Relaxed point defects in Pt5TaSi (P4/mmm)

Each is one defect in a periodic cell, named by the atoms that it adds and removes. Nearby atoms may have rearranged, and its site needn't be the most stable one. Unless it was free, the lattice is the bulk crystal's, which may come from another functional.

One Pt vacancy (Pt39Si8Ta8), relaxed in r2SCAN:
55
Lattice="0 -7.9323 6.9104 -7.9323 0 6.9104 -15.8645 -15.8645 13.8208" pbc="T T T"
Si -3.966 -3.966 3.455
Si 0 -3.966 3.455
Si -3.966 0 3.455
Pt -1.976 -3.971 4.925
Pt -3.971 -1.976 4.925
Pt -7.932 -7.932 6.91
Pt -3.967 -7.932 6.91
Ta -1.941 -5.991 6.91
Ta -5.948 -5.948 6.91
Pt -7.932 -3.967 6.91
Pt -3.966 -3.966 6.91
Ta -5.991 -1.941 6.91
Pt -7.932 -9.916 8.896
Pt -3.961 -9.909 8.896
Pt -9.916 -7.932 8.896
Pt -5.949 -7.932 8.896
Pt -7.932 -5.949 8.896
Pt -9.909 -3.961 8.896
Si -11.898 -11.898 10.366
Si -7.932 -11.898 10.366
Si -11.898 -7.932 10.366
Si -7.932 -7.932 10.404
Pt -9.909 -11.893 11.835
Pt -5.956 -11.893 11.835
Pt -11.893 -9.909 11.835
Pt -11.893 -5.956 11.835
Pt -7.932 -9.891 11.895
Pt -9.891 -7.932 11.895
Pt -5.973 -7.932 11.895
Pt -7.932 -5.973 11.895
Pt -11.898 -15.865 13.821
Ta -13.923 -13.923 13.821
Ta -9.917 -13.88 13.821
Pt -15.865 -11.898 13.821
Pt -11.898 -11.898 13.821
Ta -13.88 -9.917 13.821
Ta -9.873 -9.873 13.821
Pt -15.865 -17.823 15.747
Pt -17.823 -15.865 15.747
Pt -13.906 -15.865 15.747
Pt -15.865 -13.906 15.747
Pt -11.904 -17.841 15.807
Pt -11.904 -13.888 15.807
Pt -17.841 -11.904 15.807
Pt -13.888 -11.904 15.807
Si -15.865 -15.865 17.237
Pt -13.888 -19.836 18.745
Pt -15.865 -17.848 18.745
Pt -17.848 -15.865 18.745
Pt -13.881 -15.865 18.745
Pt -19.836 -13.888 18.745
Pt -15.865 -13.881 18.745
Ta -17.849 -17.849 20.731
Pt -19.825 -21.82 22.717
Pt -21.82 -19.825 22.717
